Relaxed surfaces of Se5Ta32S8 (C2/m)

Miller indices refer to the conventional cell with roughly a = 22.6 Å, b = 3.3 Å, c = 22.0 Å, beta = 106.3°. A slab's termination, or an adsorbate's site, needn't be the most stable one. Unless it was free, the lattice is the bulk crystal's, which may come from another functional.

A (20-1) slab (16 S, 10 Se and 64 Ta atoms), relaxed in r2SCAN+rVV10:
90
Lattice="6.6394 0 0 1.6599 21.7336 0 0 0 25.8678" pbc="T T F"
Se 1.662 21.55 7.786
S 4.979 18.462 8.135
S 1.66 18.34 8.156
S 1.66 15.147 8.369
S 4.98 15.173 8.363
Se 1.66 11.843 8.453
Se 4.98 11.848 8.452
S 1.661 8.552 8.909
S 4.981 8.558 8.904
Se 1.659 5.246 8.977
Se 4.982 5.25 8.977
Ta 3.361 20.101 9.062
Ta 6.598 20.102 9.059
Ta 3.329 16.856 9.268
Ta 6.63 16.856 9.267
S 1.691 1.959 9.504
S 4.951 1.964 9.496
Ta 3.321 13.639 9.552
Ta 6.639 13.64 9.554
Ta 3.321 10.258 9.824
Ta 6.64 10.26 9.824
Ta 3.322 7.023 10.069
Ta 6.639 7.026 10.069
Ta 3.321 3.666 10.368
Ta 6.64 3.66 10.362
Ta 3.322 0.308 10.481
Ta 6.638 0.339 10.474
Ta 1.659 18.723 10.811
Ta 4.98 18.685 10.841
Ta 1.66 15.391 11.073
Ta 4.979 15.371 11.077
Ta 1.661 12.067 11.32
Ta 4.979 12.058 11.322
Ta 4.979 8.749 11.607
Ta 1.661 8.754 11.608
Ta 1.659 5.423 11.852
Ta 4.982 5.417 11.856
Ta 1.654 2.097 12.129
Ta 4.986 2.089 12.126
Ta 3.321 20.488 12.271
Ta 6.637 20.491 12.277
Ta 3.319 17.165 12.547
Ta 6.639 17.165 12.548
Ta 3.32 13.837 12.8
Ta 6.639 13.836 12.8
Ta 3.319 10.538 13.068
Ta 6.64 10.538 13.068
Ta 3.32 7.209 13.32
Ta 6.64 7.21 13.32
Ta 3.318 3.887 13.597
Ta 6.642 3.884 13.591
Ta 3.326 0.544 13.739
Ta 6.633 0.552 13.742
Ta 1.658 18.958 14.012
Ta 4.98 18.951 14.016
Ta 1.66 15.626 14.261
Ta 4.978 15.621 14.26
Ta 1.66 12.317 14.546
Ta 4.979 12.307 14.548
Ta 1.66 9.004 14.791
Ta 4.98 8.984 14.795
Ta 1.66 5.69 15.027
Ta 4.98 5.652 15.056
Ta 1.658 2.333 15.386
Ta 4.981 2.302 15.394
Ta 3.319 20.709 15.5
Ta 6.639 20.715 15.506
Ta 6.639 17.349 15.798
Ta 3.318 17.352 15.799
Ta 3.318 14.117 16.044
Ta 6.639 14.115 16.044
Ta 3.318 10.736 16.316
Ta 6.64 10.735 16.314
S 3.288 0.682 16.364
S 6.668 0.678 16.371
Ta 3.311 7.519 16.6
Ta 6.649 7.519 16.601
Ta 3.279 4.274 16.806
Ta 6.681 4.273 16.809
Se 1.657 19.125 16.891
Se 4.98 19.129 16.89
S 1.659 15.817 16.964
S 4.978 15.823 16.959
Se 1.66 12.527 17.416
Se 4.979 12.532 17.415
S 1.659 9.201 17.504
S 4.98 9.228 17.499
S 1.66 5.913 17.733
S 4.98 6.035 17.712
Se 4.978 2.825 18.082

A (116) slab (40 S, 25 Se and 160 Ta atoms), relaxed in r2SCAN+rVV10:
225
Lattice="11.4028 0 0 3.2276 29.5149 0 0 0 24.5062" pbc="T T F"
Se 4.581 20.239 6.975
Se 6.112 27.653 7.11
Se 14.081 29.37 7.095
Se 0.941 7.325 7.174
S 5.427 15.708 7.169
S 8.169 18.513 7.241
S 7.187 23.069 7.234
S 3.496 24.764 7.203
S 2.064 2.785 7.254
S 9.769 4.438 7.277
S 8.842 8.995 7.312
S 11.511 11.897 7.302
Se 8.16 13.618 7.357
Ta 4.14 17.76 7.641
Ta 13.486 19.655 7.633
Ta 3.159 22.337 7.643
Ta 12.491 24.232 7.631
Ta 3.336 0.679 7.689
Ta 9.412 1.977 7.686
Ta 4.47 3.294 7.667
Ta 7.361 3.938 7.669
Ta 3.475 7.893 7.699
Ta 6.422 8.504 7.679
Ta 2.492 12.461 7.732
Ta 3.131 15.045 7.703
Ta 10.572 19.004 7.71
Ta 8.434 20.944 7.693
Ta 9.591 23.572 7.659
Ta 7.542 25.512 7.721
Ta 13.631 26.85 7.722
Ta 8.623 28.194 7.669
Ta 11.571 28.832 7.665
Ta 6.39 1.296 7.77
Ta 2.403 5.218 7.763
Ta 5.433 5.919 7.795
Ta 8.531 6.571 7.77
Ta 1.425 9.834 7.769
Ta 4.502 10.505 7.792
Ta 7.563 11.087 7.807
Ta 5.525 13.254 7.769
Ta 11.656 14.337 7.809
Ta 12.51 17.03 7.751
Ta 11.526 21.621 7.753
Ta 10.577 26.216 7.764
Ta 9.477 16.476 7.877
S 5.365 18.054 9.739
Se 4.685 22.616 9.733
Se 1.927 0.312 9.826
Se 10.849 2.26 9.806
Ta 5.083 15.523 9.85
Ta 8.733 18.613 9.804
Ta 3.931 20.082 9.768
S 7.262 20.697 9.826
Ta 2.961 24.63 9.818
S 6.322 25.324 9.832
S 3.461 27.104 9.847
Ta 2.578 2.905 9.864
Ta 9.193 4.319 9.88
S 1.171 5.023 9.883
S 9.73 6.785 9.914
Ta 1.663 7.494 9.923
Ta 8.329 8.9 9.935
Se 11.35 9.511 9.885
S 8.734 11.383 9.946
Ta 12.063 12.07 9.934
Se 7.739 16.032 9.859
Ta 13.153 21.963 9.945
Ta 7.698 23.179 9.854
Ta 6.823 27.785 9.867
Ta 13.443 29.196 9.869
Ta 4.78 0.956 9.965
Ta 8.011 1.638 9.968
Ta 5.915 3.598 10.032
Ta 3.841 5.556 10.002
Ta 7.046 6.246 9.994
Ta 4.965 8.201 10.041
Ta 2.878 10.166 10.009
Ta 6.077 10.841 10.001
Ta 3.982 12.836 10.015
Ta 7.273 13.485 9.96
S 10.602 14.168 10.013
Ta 1.805 14.734 10.05
Ta 2.79 17.381 9.955
Ta 12.056 19.322 10.035
Ta 9.94 21.249 9.972
Ta 11.055 23.893 10.01
Ta 8.985 25.852 9.969
Ta 12.184 26.546 9.962
Ta 10.107 28.51 10.007
Ta 10.985 16.678 10.084
S 4.938 20.294 12.07
Ta 3.084 0.551 12.243
Ta 6.401 1.289 12.239
Se 10.344 4.544 12.242
Ta 5.611 13.158 12.247
Ta 3.512 15.109 12.238
Ta 4.676 17.784 12.172
Ta 2.347 19.656 12.196
Ta 8.225 20.938 12.151
Ta 3.504 22.337 12.152
S 6.832 23.02 12.213
Ta 12.711 24.244 12.231
Se 4.136 24.874 12.188
Ta 7.235 25.484 12.201
Ta 10.588 26.189 12.231
Ta 13.927 26.925 12.209
S 5.856 27.609 12.2
Ta 8.48 28.149 12.238
Ta 11.739 28.844 12.231
S 14.364 29.385 12.235
Ta 9.76 1.975 12.253
Se 1.503 2.632 12.264
Ta 4.279 3.242 12.251
Ta 7.568 3.934 12.255
Ta 2.086 5.201 12.253
Ta 5.445 5.887 12.267
Ta 8.762 6.624 12.264
S 12.112 7.306 12.271
Ta 3.335 7.847 12.275
Ta 6.594 8.541 12.269
S 9.218 9.082 12.307
Ta 1.146 9.766 12.297
Ta 4.486 10.501 12.275
Ta 7.838 11.206 12.305
Se 10.937 11.817 12.319
Ta 2.363 12.447 12.275
S 8.242 13.671 12.293
Ta 12.726 17.035 12.31
Se 7.537 18.345 12.253
Ta 10.397 18.907 12.335
Ta 11.562 21.582 12.268
Ta 9.463 23.533 12.259
Ta 11.569 14.354 12.354
Ta 6.848 15.753 12.356
S 10.136 16.396 12.436
Ta 4.089 20.012 14.422
Ta 4.801 0.929 14.512
Ta 8.006 1.62 14.504
Ta 5.932 3.578 14.474
Ta 3.836 5.538 14.538
Ta 7.066 6.22 14.541
Ta 4.967 8.181 14.499
Ta 2.889 10.145 14.544
Ta 6.089 10.839 14.537
Ta 4.019 12.798 14.496
Ta 5.134 15.442 14.534
Ta 3.018 17.369 14.471
Ta 13.269 21.957 14.457
S 4.472 22.522 14.493
Ta 7.801 23.206 14.546
Ta 11.092 23.855 14.491
Ta 8.997 25.85 14.506
Ta 12.196 26.525 14.497
Ta 10.109 28.49 14.465
S 2.117 0.39 14.592
S 10.675 2.153 14.623
Ta 2.653 2.856 14.627
Ta 9.268 4.271 14.642
Ta 1.631 7.494 14.637
Ta 8.25 8.906 14.639
Ta 1.921 14.728 14.561
Ta 12.284 19.31 14.552
Se 7.335 20.659 14.647
Ta 3.011 24.621 14.572
S 6.34 25.308 14.56
Se 3.724 27.18 14.621
Ta 6.745 27.791 14.571
Ta 13.411 29.197 14.583
Se 0.997 4.916 14.701
Se 9.919 6.864 14.68
S 11.612 9.587 14.659
S 8.751 11.367 14.674
Ta 12.112 12.061 14.688
Ta 7.376 13.512 14.652
S 7.812 15.994 14.68
Ta 11.143 16.609 14.738
Ta 6.34 18.078 14.702
Ta 9.991 21.168 14.657
Se 10.389 14.074 14.774
S 9.709 18.636 14.767
Ta 5.596 20.215 16.629
Ta 3.315 0.605 16.736
Ta 6.413 1.257 16.712
Ta 9.443 1.958 16.743
Ta 5.456 5.88 16.736
Ta 4.497 10.475 16.742
Ta 3.417 22.354 16.697
Ta 9.549 23.436 16.737
Ta 7.511 25.603 16.7
Ta 10.572 26.186 16.715
Ta 13.648 26.857 16.737
Ta 4.485 3.238 16.837
Ta 7.376 3.882 16.839
Ta 2.434 5.199 16.821
Ta 8.511 6.497 16.817
Ta 3.503 7.859 16.841
Ta 6.45 8.497 16.837
Ta 1.443 9.841 16.784
Ta 7.532 11.178 16.785
Ta 5.483 13.119 16.847
Ta 3.548 15.07 16.753
Ta 6.639 15.747 16.813
Ta 4.501 17.687 16.796
Ta 2.564 19.661 16.755
Ta 11.943 21.646 16.804
Ta 12.582 24.23 16.774
Ta 8.652 28.187 16.828
Ta 11.598 28.798 16.807
Ta 2.583 12.459 16.875
Ta 11.915 14.354 16.863
Ta 12.991 17.036 16.873
Ta 10.934 18.93 16.865
Se 6.914 23.072 17.149
S 2.077 2.738 17.229
S 3.562 24.794 17.204
S 6.232 27.696 17.194
S 9.782 4.391 17.252
S 11.578 11.927 17.303
S 7.887 13.622 17.272
S 6.905 18.178 17.265
S 9.647 20.983 17.337
Se 14.133 29.366 17.333
Se 0.993 7.321 17.411
Se 8.962 9.038 17.396
Se 10.492 16.452 17.532

A (20-1) slab (8 S, 5 Se and 32 Ta atoms), relaxed in r2SCAN+rVV10 with the first 15 atoms held:
45
Lattice="3.3197 0 0 1.6599 21.7336 0 0 0 25.275" pbc="T T F"
Ta 1.66 18.723 10.715
Ta 1.66 15.393 11.026
Ta 1.66 12.052 11.341
Ta 1.66 8.735 11.676
Ta 1.66 5.411 11.954
Ta 1.66 2.093 12.139
Ta 3.32 20.507 12.188
Ta 3.32 17.183 12.451
Ta 3.32 13.848 12.775
Ta 3.32 10.526 13.093
Ta 3.32 7.192 13.416
Ta 3.32 0.548 13.728
Ta 3.32 3.868 13.68
Ta 1.66 18.964 13.914
Ta 1.66 15.64 14.192
Se 1.659 21.665 7.728
S 1.66 18.339 8.046
S 1.66 15.122 8.326
Se 1.66 11.816 8.47
Ta 3.319 20.095 8.872
S 1.66 8.55 8.971
Se 1.66 5.286 9.056
Ta 3.32 16.845 9.2
S 1.66 2.048 9.533
Ta 3.32 13.624 9.541
Ta 3.32 10.254 9.866
Ta 3.32 7.038 10.155
Ta 3.32 0.347 10.397
Ta 3.32 3.704 10.431
Ta 1.66 12.306 14.547
Ta 1.66 8.962 14.866
Ta 1.66 5.642 15.127
Ta 1.66 2.302 15.383
Ta 3.319 20.726 15.455
Ta 3.319 17.344 15.702
Ta 3.319 14.077 16.008
S 3.32 0.718 16.412
Ta 3.32 10.662 16.353
Ta 3.32 4.216 16.746
Ta 3.32 7.443 16.726
Se 1.66 19.13 16.8
S 1.66 15.812 16.879
Se 1.66 12.505 17.4
S 1.66 9.148 17.576
S 1.66 5.824 17.822

A (001) slab (16 S, 10 Se and 64 Ta atoms), relaxed in r2SCAN+rVV10:
90
Lattice="6.6394 0 0 -1.6599 11.2813 0 0 0 36.0295" pbc="T T F"
Se 6.476 0.693 7.323
Ta 0.323 3.127 8.13
Ta 3.244 2.98 8.189
Ta 3.634 6.021 8.594
Ta -0.16 6.086 8.558
S 0.044 8.545 8.587
S 3.284 8.467 8.563
Ta 1.656 1.099 9.262
Ta 4.898 1.156 9.294
Ta 5.038 4.232 9.939
Ta 1.737 4.397 9.95
Ta 1.653 7.611 10.188
Ta 4.978 7.68 10.179
S 1.655 11.121 10.68
S 4.939 11.119 10.735
Ta 0.042 2.46 11.206
Ta 3.327 2.472 11.266
Ta 0.013 5.715 11.721
Ta 3.361 5.709 11.71
Se 3.301 8.543 12.069
Se 0.027 8.565 12.073
Ta 1.656 0.489 12.537
Ta 4.96 0.501 12.544
Ta 1.68 3.833 13.129
Ta 5.008 3.832 13.125
Ta 1.655 7.117 13.563
Ta 4.983 7.136 13.552
S 1.655 10.636 14.06
S 4.974 10.624 14.065
Ta 0.01 1.994 14.467
Ta 3.328 2 14.482
Ta 0.01 5.173 14.973
Ta 3.334 5.174 14.973
S 0.002 7.836 15.332
S 3.318 7.836 15.33
Ta 1.654 0.126 15.812
Ta 4.976 0.128 15.809
Ta 1.666 3.339 16.383
Ta 4.985 3.342 16.382
Ta 1.661 6.596 16.808
Ta 4.978 6.598 16.806
Se 1.658 10.013 17.333
Se 4.977 10.011 17.332
Ta -0.002 1.509 17.773
Ta 3.32 1.511 17.777
Ta 0 4.682 18.252
Ta 3.322 4.684 18.256
Se 0.002 7.462 18.697
Se 3.322 7.463 18.697
Ta -0.001 10.879 19.222
Ta 3.321 10.876 19.224
Ta 1.654 2.854 19.646
Ta 4.974 2.851 19.648
Ta 1.665 6.067 20.218
Ta 4.984 6.065 20.22
S 1.658 9.638 20.698
S 4.981 9.639 20.699
Ta -0.014 1.019 21.056
Ta 3.31 1.02 21.057
Ta -0.009 4.193 21.548
Ta 3.309 4.199 21.563
S 0.005 6.839 21.969
S 3.325 6.85 21.964
Ta 3.317 10.338 22.478
Ta 0.005 10.357 22.466
Ta 1.64 2.359 22.9
Ta 4.952 2.361 22.904
Ta 1.663 5.704 23.492
Ta 4.999 5.692 23.486
Se 1.633 8.91 23.957
Se 4.998 8.931 23.961
Ta -0.041 0.484 24.32
Ta 3.307 0.478 24.309
Ta -0.007 3.721 24.763
Ta 3.277 3.733 24.824
S 0.005 6.353 25.349
S 3.361 6.355 25.295
Ta 0.007 9.863 25.841
Ta 3.321 9.794 25.851
Ta 1.583 1.796 26.08
Ta 4.921 1.961 26.091
Ta 5.061 5.037 26.736
Ta 1.664 5.094 26.767
Ta 6.325 0.172 27.436
S 1.616 8.93 27.442
Ta 3.48 0.107 27.472
S 5.015 9.007 27.467
Ta 0.075 3.213 27.84
Ta 2.997 3.066 27.9
Se 3.483 5.5 28.707

A (312) slab (32 S, 20 Se and 128 Ta atoms), relaxed in r2SCAN+rVV10 with the first 69 atoms held:
180
Lattice="12.3315 0 0 2.9845 22.8032 0 0 0 26.0272" pbc="T T F"
S 9.907 3.022 10.86
S 5.018 11.749 10.864
S 2.837 18.842 10.863
Ta 2.219 7.817 11.126
Ta 12.306 14.861 11.115
Ta 10.164 21.992 11.116
Ta 4.71 0.773 11.256
Ta 12.125 9.321 11.319
Ta 9.907 16.433 11.292
Ta 2.348 2.35 11.448
Ta 9.773 10.9 11.515
Ta 7.577 18.036 11.49
Ta 12.259 3.895 11.626
Ta 7.451 12.501 11.718
Ta 5.262 19.64 11.694
Ta 9.667 5.354 11.758
Ta 7.244 7.065 11.867
Ta 5.077 14.037 11.922
Ta 2.86 21.14 11.899
S 7.153 1.481 12.131
Se 10.212 0.048 12.213
Se 2.386 10.231 12.184
Se 3.118 15.795 12.233
Se 12.465 17.286 12.164
S 5.445 8.797 12.266
Ta 5.354 3.214 12.53
Ta 12.723 11.941 12.498
Ta 10.505 19.044 12.475
Ta 2.931 4.925 12.639
Ta 10.32 13.441 12.703
Ta 8.131 20.581 12.679
Ta 12.671 6.383 12.771
Ta 10.25 7.928 12.949
Ta 8.006 15.046 12.907
Ta 5.81 22.182 12.882
Ta 0.473 0.957 13.078
Ta 7.888 9.506 13.141
Ta 5.675 16.648 13.105
Ta 10.379 2.462 13.271
Ta 5.419 11.089 13.28
Ta 3.276 18.22 13.282
S 2.691 7.256 13.537
S 12.745 14.24 13.534
S 10.564 21.332 13.533
Se 5.629 5.71 13.606
S 8.566 4.164 13.674
S 3.678 12.891 13.678
S 13.828 19.984 13.677
Ta 5.839 0.331 13.931
Ta 13.21 8.959 13.94
Ta 10.966 16.003 13.929
Ta 3.37 1.915 14.07
Ta 10.785 10.463 14.133
Ta 8.567 17.575 14.106
Ta 1.007 3.492 14.262
Ta 8.432 12.042 14.33
Ta 6.236 19.178 14.304
Ta 10.918 5.037 14.44
Ta 6.111 13.643 14.532
Ta 3.922 20.782 14.508
Ta 8.326 6.496 14.572
Ta 5.904 8.207 14.681
Ta 3.737 15.179 14.736
Ta 13.851 22.282 14.713
S 5.812 2.623 14.946
Se 8.872 1.19 15.027
Se 13.377 11.373 14.998
Se 14.109 16.937 15.047
Se 11.124 18.428 14.978
Se 9.777 4.816 7.009
S 2.267 11.788 7.405
S 12.406 19.01 7.434
S 3.489 3.575 7.517
Ta 6.25 21.379 7.619
Ta 10.532 7.142 7.706
Ta 8.389 14.243 7.669
Ta 1.046 0.15 7.896
Ta 6.267 15.963 7.921
S 11.681 2.012 7.952
Ta 8.378 8.888 7.982
S 6.607 10.726 8.009
S 4.473 17.821 8.003
Ta 3.216 5.959 8.327
Ta 13.543 13.577 8.449
Se 6.616 4.264 8.456
Ta 11.495 20.836 8.533
Ta 13.263 7.874 8.628
Ta 11.09 15.127 8.597
Ta 8.905 22.288 8.575
Ta 3.759 1.177 8.655
Ta 1.499 2.903 8.744
Ta 8.951 16.821 8.746
Se 3.406 8.761 8.848
Ta 11.128 9.676 8.763
Ta 8.905 11.475 8.946
Ta 6.733 18.63 8.895
S 8.211 0.421 9.014
Se 13.589 16.087 8.987
Ta 11.187 4.214 9.069
Ta 6.464 12.958 9.082
Ta 4.277 20.078 9.062
Ta 8.574 5.94 9.177
Se 4.448 14.634 9.304
Se 14.495 21.688 9.271
S 6.835 7.624 9.483
Ta 1.611 10.669 9.475
Ta 11.693 17.874 9.494
Ta 6.581 2.153 9.797
Ta 9.428 19.485 9.812
Ta 4.32 3.784 9.947
Ta 11.619 12.278 9.862
Ta 1.596 5.24 10.114
Ta 11.499 6.76 10.246
Ta 9.294 13.903 10.198
Ta 7.115 21.047 10.172
Ta 4.799 22.628 10.325
Ta 9.217 8.397 10.399
Ta 7.011 15.513 10.351
Ta 11.736 1.321 10.456
Ta 6.754 9.961 10.461
Ta 4.613 17.074 10.46
S 4.045 6.138 10.632
S 1.722 13.033 10.698
S 11.893 20.161 10.758
Ta 1.536 6.053 15.315
S 4.183 9.988 15.305
Ta 11.39 13.101 15.35
Ta 9.181 20.225 15.324
Ta 4.004 4.412 15.351
Ta 6.799 21.743 15.436
Ta 11.355 7.535 15.527
Ta 8.946 14.578 15.469
Ta 1.522 0.502 15.663
Ta 8.952 9.015 15.683
Ta 6.684 16.173 15.694
Ta 11.537 2.093 15.843
Ta 6.655 10.63 15.817
Ta 4.423 17.76 15.801
Ta 9.124 3.63 16.028
Ta 4.154 12.341 16.084
Ta 14.417 19.372 16.052
S 1.411 8.337 16.423
S 11.329 15.402 16.425
S 9.192 22.547 16.423
Ta 4.41 1.482 16.705
S 2.524 14.181 16.745
Ta 9.534 17.107 16.726
S 7.427 5.256 16.798
Ta 11.85 10.04 16.752
S 12.749 21.082 16.772
Ta 2.037 3.023 16.863
Ta 9.421 11.533 16.91
Ta 7.214 18.677 16.903
Ta 12.116 4.678 17.052
Ta 4.987 20.265 17.121
Ta 9.67 6.222 17.232
Ta 6.998 7.72 17.178
Ta 7.105 13.112 17.176
Ta 9.956 0.678 17.358
Ta 4.903 14.814 17.445
Ta 15.105 21.834 17.418
Ta 2.787 16.633 17.451
Ta 2.828 5.726 17.571
S 4.281 3.751 17.775
Ta 4.994 10.144 17.766
Se 11.766 12.384 17.946
Ta 9.674 14.188 17.919
Se 9.575 19.473 17.905
Ta 7.56 21.336 17.9
Ta 12.311 7.185 18.041
Ta 2.464 0.124 18.235
Ta 9.92 8.679 18.162
Ta 0.226 1.599 18.311
Se 10.343 3.13 18.344
Se 4.579 7.591 18.277
Ta 7.587 10.158 18.318
Ta 7.552 15.857 18.262
Ta 5.266 17.457 18.373
S 4.871 12.479 18.5
Se 2.993 19.115 18.612

A (112) slab (32 S, 20 Se and 128 Ta atoms), relaxed in r2SCAN+rVV10:
180
Lattice="11.4028 0 0 5.1605 22.4112 0 0 0 27.4369" pbc="T T F"
S 9.33 14.944 7.376
Ta 9.338 19.909 7.716
S 11.249 4.544 7.769
Ta 11.679 14.891 7.934
Ta 11.263 9.543 8.05
Ta 12.141 20.436 7.962
S 5.326 16.355 8.091
S 7.703 21.899 8.101
Ta 14.497 15.446 8.213
Se 7.361 6.067 8.289
Ta 2.625 10.072 8.272
Ta 14.96 20.964 8.292
Ta 2.185 4.315 8.377
Se 9.439 11.444 8.408
Ta 4.997 5.151 8.638
Ta 5.4 10.671 8.578
Ta 10.12 22.296 8.618
Ta 9.608 16.984 8.684
Se 10.69 1.02 8.904
Ta 12.05 12.027 8.93
Ta 12.589 17.46 8.865
Ta 7.974 0.493 9.037
Ta 11.495 6.586 9.05
Ta 3.564 12.618 9.202
Se 6.249 13.095 9.165
Ta 3.063 7.046 9.287
Ta 15.553 18.141 9.28
Ta 2.571 1.635 9.44
Se 7.733 18.681 9.38
Ta 5.559 2.387 9.592
Ta 5.991 7.847 9.574
Ta 9.827 13.781 9.614
S 8.009 2.868 9.65
S 9.888 8.374 9.779
Ta 10.56 19.276 9.892
Ta 11.703 3.408 10.013
Ta 12.493 8.902 10.22
Ta 13.029 14.349 10.196
Ta 4.85 15.041 10.244
Ta 13.573 19.856 10.18
S 4.839 20.301 10.267
Ta 4.065 9.525 10.501
Ta 8.309 21.028 10.503
Ta 3.558 3.996 10.624
Ta 6.81 4.751 10.625
S 6.725 10.003 10.567
S 8.372 15.666 10.563
S 10.257 5.33 10.905
Ta 10.27 10.635 10.865
Ta 10.995 16.165 10.874
Ta 11.575 21.696 10.926
Ta 14.111 16.773 11.177
Ta 14.907 22.257 11.179
Ta 1.487 5.775 11.268
Ta 13.495 11.331 11.275
S 1.659 0.389 11.428
S 5.333 17.263 11.394
Ta 5.393 11.942 11.486
Ta 4.639 6.434 11.557
Ta 4.253 1.009 11.667
Se 7.461 7.067 11.691
Se 8.635 12.529 11.662
Ta 8.792 17.886 11.727
Ta 7.576 1.722 11.917
Ta 10.647 7.578 12.034
Ta 11.402 13.085 12.021
Ta 12.063 18.559 12.096
Se 10.397 2.212 12.161
Ta 3.233 13.711 12.335
Ta 2.568 8.192 12.444
Ta 15.376 19.201 12.357
Ta 1.897 2.67 12.49
Se 5.995 14.276 12.528
Se 7.152 19.754 12.54
Ta 5.246 3.379 12.728
Ta 5.842 8.93 12.655
Ta 9.247 14.859 12.814
Ta 9.961 20.363 12.817
S 7.784 4.026 12.858
S 9.253 9.524 12.876
Ta 13.179 20.998 13.121
Ta 11.152 4.596 13.16
Ta 11.89 10.002 13.173
Ta 12.538 15.47 13.168
S 15.831 21.45 13.365
Ta 3.691 10.645 13.483
Ta 4.387 16.147 13.46
Ta 3.066 5.113 13.557
Ta 7.796 22.054 13.642
S 6.331 11.16 13.691
S 7.816 16.725 13.746
Ta 6.351 5.831 13.795
Ta 5.921 0.361 13.88
Ta 9.76 11.738 13.977
Ta 10.456 17.24 13.954
S 9.719 6.435 14.072
Ta 9.238 0.878 14.277
Ta 12.371 6.887 14.316
Ta 13.011 12.415 14.269
Ta 13.66 17.883 14.264
S 1.202 1.447 14.579
Ta 4.186 7.522 14.62
Ta 4.901 13.026 14.623
S 4.894 18.361 14.561
Ta 3.741 2.095 14.708
Ta 8.305 18.955 14.782
Ta 7.089 2.804 14.947
Se 6.995 8.131 14.897
Se 8.152 13.609 14.909
Ta 11.579 19.693 14.993
Ta 10.174 8.684 15.08
Ta 10.914 14.174 15.102
Se 9.993 3.262 15.276
Ta 13.487 9.326 15.341
Ta 14.148 14.8 15.416
Ta 14.903 20.307 15.403
Ta 1.41 3.752 15.52
Ta 5.355 9.999 15.71
Se 6.686 20.818 15.745
Ta 4.734 4.465 15.769
Se 5.512 15.356 15.775
Ta 9.508 21.451 15.88
S 7.327 5.084 16.009
S 8.814 10.622 16.043
Ta 8.754 15.943 15.951
Ta 12.055 16.554 16.162
Ta 12.66 22.11 16.169
Ta 10.643 5.628 16.258
Ta 11.439 11.112 16.259
S 10.133 0.144 16.532
Ta 2.572 6.189 16.511
Ta 3.152 11.72 16.563
Ta 15.28 17.249 16.572
Ta 2.177 0.722 16.812
Ta 5.428 1.478 16.813
Ta 5.838 6.857 16.934
S 5.775 12.219 16.874
S 7.422 17.882 16.87
Ta 10.082 18.36 16.936
S 9.308 7.584 17.169
Ta 9.297 12.844 17.193
Ta 12.521 13.536 17.24
Ta 13.057 18.983 17.217
Ta 11.977 8.029 17.257
Ta 8.687 2.066 17.424
Ta 3.587 8.609 17.545
S 15.662 19.511 17.658
S 0.977 2.606 17.786
Ta 3.428 3.087 17.845
Ta 4.321 14.104 17.823
Ta 8.156 20.038 17.863
Ta 6.416 3.839 17.997
Se 6.414 9.203 18.057
Ta 11.085 20.839 18.149
Ta 9.997 9.744 18.156
Ta 10.583 15.267 18.235
Se 7.898 14.79 18.272
Ta 12.416 4.98 18.4
Ta 14.055 21.299 18.387
Se 9.699 4.454 18.533
Ta 13.5 15.857 18.506
Ta 12.961 10.425 18.572
Ta 3.989 0.322 18.799
Ta 4.028 5.589 18.819
Ta 4.54 10.901 18.753
Ta 8.747 17.214 18.859
Se 4.708 16.441 19.028
Ta 6.801 1.158 19.059
Ta 10.59 6.921 19.145
Se 6.786 21.818 19.148
Ta 11.053 12.439 19.224
Ta 11.522 17.812 19.165
S 6.444 5.986 19.336
S 8.821 11.53 19.346
Ta 14.287 18.342 19.387
Ta 2.006 7.449 19.475
Ta 13.871 12.994 19.503
S 9.14 0.93 19.667
Ta 4.809 7.976 19.721
S 4.817 12.941 20.061
